Relaxed structures: amorphous Fe68B22Co10

A learned potential made each cell by melting and quenching, and DFT then relaxed it at 0 K.

A cell of the glass, with its volume free (22 B, 10 Co and 68 Fe atoms), relaxed in r2SCAN:
100
Lattice="10.1151 0 0 0 10.1151 0 0 0 10.1151" pbc="T T T"
Fe 3.348 6.095 0.334
Fe 0.73 7.206 0.3
Fe 7.306 5.401 0.367
B 9.267 5.903 0.359
Fe 4.578 9.918 0.476
Co 10.1 2.486 0.744
Fe 7.365 2.862 0.674
Fe 0.874 4.727 0.794
B 6.241 1.045 1.008
B 8.923 4.264 1.013
Fe 0.464 10.062 0.967
Co 8.441 7.869 1.088
Fe 2.477 8.718 1.14
Fe 2.463 1.373 1.318
Co 4.705 2.366 1.269
B 5.587 5.951 1.35
Fe 8.245 0.7 1.483
Fe 2.912 3.953 1.819
Fe 4.536 7.742 1.788
Fe 6.4 9.279 1.984
Fe 9.468 5.828 2.445
Fe 2.215 6.387 2.372
Fe 6.559 4.399 2.581
Fe 0.519 8.062 2.596
Fe 8.822 3.004 2.746
Fe 7.031 6.806 2.758
B 1.798 9.862 2.816
Fe 4.109 0.098 2.91
B 1.111 4.756 2.922
B 4.636 3.594 2.975
Fe 6.24 1.921 3.069
Fe 1.228 2.613 3.12
Fe 4.511 5.72 3.081
Fe 10.065 0.651 3.156
Fe 8.487 8.893 3.174
B 8.085 1.055 3.741
Fe 2.89 8.329 3.756
B 8.105 5.137 3.927
Co 3.642 2.167 3.973
Co 5.227 7.986 4.017
Fe 2.699 4.401 4.258
Fe 6.377 9.935 4.381
Fe 9.95 4.308 4.46
Fe 9.042 6.898 4.617
Co 2.055 0.622 4.743
Fe 7.389 3.354 4.735
Fe 1.354 6.489 4.667
B 7.192 7.987 4.71
Fe 0.614 8.894 4.782
Fe 5.033 4.055 4.994
Fe 6.483 5.961 5.027
Fe 9.529 1.891 5.085
Fe 3.769 6.502 5.327
Fe 8.577 9.588 5.422
B 7.495 1.323 5.455
Co 1.454 2.902 5.588
Fe 4.225 9.953 5.629
Fe 5.506 1.877 5.691
Co 2.488 8.411 6.163
Fe 8.398 5.009 6.274
Fe 0.653 5.049 6.508
Fe 5.509 7.755 6.457
B 5.099 5.491 6.579
Fe 7.92 7.478 6.596
Fe 3.289 2.267 6.725
Fe 3.072 4.691 6.742
Fe 0.548 0.422 6.753
B 8.612 1.079 6.885
B 2.19 6.56 6.878
Co 6.636 0.139 7.033
Fe 0.249 7.582 7.014
Fe 7.416 2.822 7.168
Fe 9.833 2.866 7.348
B 4.794 1.008 7.457
Fe 2.782 0.082 7.597
B 1.69 3.446 7.627
Fe 5.126 3.645 7.687
Fe 8.649 9.355 7.867
Fe 6.654 5.74 7.958
B 6.758 8.264 8.101
Co 4.171 6.349 8.221
Fe 4.837 9.176 8.319
Fe 2.446 7.913 8.555
Fe 1.475 5.651 8.66
Fe 8.883 4.356 8.94
Fe 8.57 7.23 8.936
Fe 0.667 9.314 8.873
Fe 1.366 1.616 8.989
B 6.849 3.851 8.959
Fe 8.932 1.285 9.063
Fe 6.163 1.673 9.053
B 0.761 3.627 9.094
Fe 3.821 1.622 9.219
Fe 2.891 3.771 9.387
Fe 7.005 9.576 9.728
B 2.504 10.082 9.714
Fe 5.956 7.335 9.915
B 3.995 7.997 9.864
B 9.002 9.379 9.936
Fe 5.151 4.381 10.075

A cell of the glass, with its volume free (22 B, 10 Co and 68 Fe atoms), relaxed in r2SCAN:
100
Lattice="10.1247 0 0 0 10.1247 0 0 0 10.1247" pbc="T T T"
B 3.075 0.934 0.016
Fe 6.849 0.55 0.096
Co 1.947 9.153 0.14
Co 6.181 2.949 0.479
Fe 9.667 5.502 0.514
Fe 8.944 1.649 0.915
Fe 0.67 3.357 1.049
Fe 2.312 5.135 1.016
Fe 7.512 6.546 1.04
Fe 5.768 8.221 1.082
B 6.148 4.909 1.215
B 7.777 8.71 1.205
B 0.474 0.069 1.291
Co 2.848 2.544 1.317
B 2.159 0.616 1.49
Fe 8.191 3.975 1.578
Fe 9.751 7.652 1.667
Fe 3.784 9.277 1.766
Fe 4.87 1.42 1.865
B 7.052 1.805 1.874
Fe 2.074 7.314 1.986
Fe 4.613 6.487 2.178
Co 4.331 4.129 2.288
B 8.668 5.951 2.628
Fe 9.071 9.755 2.553
Fe 6.623 9.949 2.574
Fe 0.736 1.529 2.815
B 9.859 3.281 2.858
Fe 0.438 5.315 2.86
Co 1.386 9.342 2.934
Fe 6.318 3.34 3.13
B 5.282 8.337 3.135
Co 7.714 7.852 3.22
Fe 6.721 5.62 3.316
Co 3.05 0.982 3.403
Fe 1.948 3.513 3.366
Fe 8.383 1.839 3.452
B 8.597 4.293 3.564
B 4.778 10.014 3.587
Fe 2.829 5.833 3.696
B 4.822 4.959 4.095
Fe 3.33 8.477 4.061
Fe 0.71 7.572 4.271
B 7.9 10.008 4.272
Fe 6.139 1.309 4.381
Fe 4.053 2.913 4.428
Fe 9.95 0.235 4.811
Fe 8.812 5.989 4.802
Co 4.937 6.901 4.8
Fe 10.029 3.106 4.986
B 6.998 7.034 4.995
Fe 6.149 9.047 4.995
Fe 7.644 3.476 5.203
Fe 1.064 5.301 5.34
Fe 1.809 1.524 5.403
B 2.083 3.508 5.449
Fe 4.091 0.59 5.56
Fe 8.64 8.401 5.635
Fe 6.21 5.154 5.775
Fe 3.689 4.761 5.884
Fe 2.679 6.982 5.925
Fe 7.986 1.157 5.984
Fe 1.764 9.245 5.959
Co 5.698 2.486 6.377
Fe 4.336 8.672 6.604
B 8.867 3.015 6.886
Fe 0.419 7.049 6.949
Fe 3.347 2.692 6.968
Fe 8.831 5.101 6.962
Fe 6.721 7.524 7.001
Fe 0.075 1.358 7.221
Fe 0.944 3.811 7.229
B 7.207 3.863 7.269
Fe 5.892 0.155 7.524
Fe 4.62 6.346 7.463
B 6.848 5.56 7.746
Fe 8.288 9.663 7.702
Fe 2.733 0.517 7.959
Co 5.229 4.066 8.038
Fe 2.679 8.085 8.127
Fe 0.465 9.228 8.112
Fe 2.508 5.491 8.192
Fe 7.394 2.066 8.324
B 0.074 5.476 8.456
B 5.115 8.055 8.488
Fe 8.6 6.874 8.702
B 9.063 0.951 9.031
Fe 9.519 3.163 9.04
Fe 4.723 1.917 9.096
Fe 2.446 3.04 9.21
Fe 7.012 8.544 9.271
Fe 7.5 4.513 9.434
B 1.052 4.555 9.481
Fe 5.916 6.331 9.475
Fe 4.484 9.651 9.525
Fe 1.015 7.063 9.567
Fe 0.934 1.192 9.718
Fe 4.36 4.555 10.068
Fe 3.67 7.154 10.088
Fe 9.284 9.325 10.096

A cell of the glass, with its volume free (22 B, 10 Co and 68 Fe atoms), relaxed in r2SCAN:
100
Lattice="10.1095 0 0 0 10.1095 0 0 0 10.1095" pbc="T T T"
B 6.72 1.316 0.256
Co 5.294 9.924 0.29
Fe 8.742 7.407 0.416
Co 1.669 7.683 0.413
Fe 2.473 0.044 0.47
Fe 8.765 1.464 0.634
Fe 3.694 6.32 0.557
Fe 5.898 7.58 0.562
Fe 7.206 3.372 0.924
B 3.624 4.049 0.909
Co 0.043 9.357 0.888
Co 1.684 4.682 0.952
B 3.709 8.439 0.971
B 0.722 1.174 1.072
Fe 4.783 2.189 1.112
Fe 7.714 9.413 1.173
B 7.341 6.099 1.359
Fe 9.139 4.797 1.474
Co 2.434 2.214 1.631
Fe 5.443 5.229 1.623
Fe 0.547 6.568 2.161
B 5.958 9.184 2.201
Fe 4.032 0.041 2.33
Fe 0.217 2.862 2.272
Fe 6.567 1.08 2.388
B 8.662 6.641 2.396
Fe 2.854 6.13 2.732
Fe 2.151 8.414 2.699
Fe 9.217 0.658 2.757
Fe 4.567 7.771 2.801
Fe 3.421 3.882 3.025
Fe 6.934 7.478 2.989
Fe 1.482 0.553 3.126
Fe 5.732 3.318 3.149
Fe 7.41 5.064 3.121
Co 8.066 2.729 3.167
B 7.522 9.426 3.225
Fe 9.483 8.476 3.358
B 1.85 2.571 3.621
Co 1.107 4.57 3.691
Co 3.775 1.72 3.904
B 9.197 4.151 3.93
Fe 5.099 5.635 3.993
Fe 5.663 9.663 4.285
Fe 9.091 6.234 4.423
B 2.999 5.185 4.58
B 1.281 9.024 4.635
B 0.008 0.115 4.702
Fe 0.048 2.244 4.7
Fe 1.297 6.838 4.719
B 5.591 7.579 4.737
Fe 3.306 9.541 4.67
Fe 8.088 0.463 4.785
Co 6.204 1.86 4.84
B 6.954 6.356 4.783
Fe 3.571 7.264 5.036
Fe 7.152 4.321 5.315
Fe 4.706 3.777 5.404
Fe 2.331 3.231 5.544
Fe 7.388 8.317 5.514
Fe 0.021 4.448 5.855
Fe 9.807 8.405 5.874
Fe 1.634 0.691 6.031
Fe 4.207 1.281 6.235
Fe 8.207 2.474 6.191
Fe 5.6 6.254 6.408
Fe 2.8 5.505 6.549
Fe 4.924 8.771 6.609
B 5.947 2.478 6.746
Fe 8.03 6.286 6.69
Fe 6.637 0.401 6.807
Fe 2.081 8.458 6.832
Fe 9.219 0.317 6.952
Fe 0.319 6.391 7.122
B 3.762 7.196 7.168
Fe 0.309 2.415 7.319
B 2.412 2.179 7.368
Co 4.009 3.481 7.594
Fe 6.465 4.191 7.651
Fe 8.96 4.413 8.041
Fe 1.537 4.233 8.104
Fe 6.834 7.878 8.174
Fe 3.255 0.454 8.277
B 5.444 9.734 8.374
B 8.768 6.661 8.535
Fe 10.016 8.363 8.522
Fe 7.964 2.216 8.59
Fe 4.819 6.071 8.586
Fe 2.268 6.607 8.59
Fe 5.495 1.703 8.694
B 1.874 8.973 8.88
Fe 0.516 0.648 9.015
Fe 3.951 8.387 8.961
Fe 7.731 9.934 9.023
B 3.207 4.733 9.31
Fe 2.871 2.589 9.505
Fe 7.243 5.614 9.472
Fe 0.176 5.782 9.63
Fe 5.183 4.01 9.669
Fe 0.21 3.042 9.842

A cell of the glass, with its volume free (22 B, 10 Co and 68 Fe atoms), relaxed in r2SCAN:
100
Lattice="10.101 0 0 0 10.101 0 0 0 10.101" pbc="T T T"
Fe 3.693 0.66 0.024
B 3.639 8.73 0.007
Fe 8.689 3.441 0.237
Co 2.249 5.572 0.52
B 5.755 1.193 0.794
B 0.738 3.126 1.038
Fe 7.128 5.241 1.052
Co 4.276 7.073 1.067
Fe 8.605 7.208 1.082
Co 5.454 9.355 1.058
Fe 9.823 9.367 1.077
Fe 4.537 4.548 1.238
B 6.377 7.433 1.186
Fe 2.099 8.226 1.311
Fe 9.965 5.017 1.36
B 0.519 6.986 1.502
Fe 1.631 1.191 1.668
Co 4.126 2.185 1.743
Fe 6.614 2.855 1.721
Fe 9.211 1.887 1.864
Fe 7.46 0.319 2.048
Fe 2.36 3.83 2.306
B 8.386 3.863 2.393
B 3.268 5.87 2.388
Co 3.672 9.872 2.39
B 7.188 6.794 2.65
Co 1.367 5.961 3.04
B 1.839 9.585 3.028
Fe 5.2 6.276 3.072
Fe 5.434 1.08 3.249
Fe 5.763 8.576 3.218
Fe 8.985 5.784 3.326
Fe 0.47 8.074 3.27
Fe 8.297 8.522 3.259
Fe 0.214 3.361 3.357
Fe 0.051 0.47 3.537
Fe 6.849 4.713 3.544
Fe 3.166 7.784 3.557
Fe 4.585 3.576 3.732
Fe 7.492 2.385 3.873
B 8.178 0.422 3.975
Fe 2.589 1.492 3.974
B 2.273 3.586 4.307
Fe 3.253 5.522 4.585
Fe 7.348 6.976 4.869
B 5.412 5.481 4.954
B 1.683 6.923 4.968
Co 1.576 9.093 5.042
Fe 4.13 9.66 4.974
Fe 0.84 4.907 5.125
Fe 6.63 10.059 5.22
Fe 5.128 7.48 5.345
Fe 9.784 6.961 5.376
B 0.653 0.638 5.459
Co 4.941 1.795 5.471
Fe 0.866 2.588 5.603
Fe 9.05 9.196 5.59
Fe 8.793 1.522 5.659
Fe 8.601 4.14 5.673
Fe 6.142 3.842 5.797
Fe 3.315 3.422 6.079
Fe 3.093 7.696 6.281
Fe 2.607 0.782 6.449
Fe 4.236 5.531 6.79
B 8.186 7.403 6.799
B 5.355 0.385 6.905
Fe 6.567 5.966 6.931
B 0.311 4.105 6.964
Fe 1.791 5.699 7.145
Fe 6.45 8.605 7.131
Fe 1.034 8.061 7.206
Fe 6.659 2.166 7.279
Fe 0.365 0.45 7.449
Fe 9.32 5.752 7.532
B 4.815 7.299 7.523
Fe 7.949 0.257 7.654
B 5.303 3.926 7.717
Fe 9.173 2.659 7.81
Fe 1.712 2.791 7.792
Fe 4.141 1.933 7.933
Fe 3.805 9.334 7.925
Co 9.164 8.43 8.305
Fe 7.428 4.26 8.463
B 2.278 1.024 8.618
Fe 3.392 4.387 8.673
Co 5.789 0.395 8.919
Fe 3.031 7.054 8.889
Fe 7.545 6.849 8.969
Fe 0.598 4.345 9.165
Fe 5.368 5.623 9.165
B 9.32 0.079 9.286
Fe 5.439 8.026 9.289
Fe 1.531 9.315 9.348
Fe 0.485 6.91 9.516
Fe 0.408 1.655 9.697
Fe 5.52 2.98 9.653
B 8.876 5.47 9.701
Fe 7.706 1.468 9.802
Fe 7.567 9.105 9.985
Fe 2.585 2.806 10.099
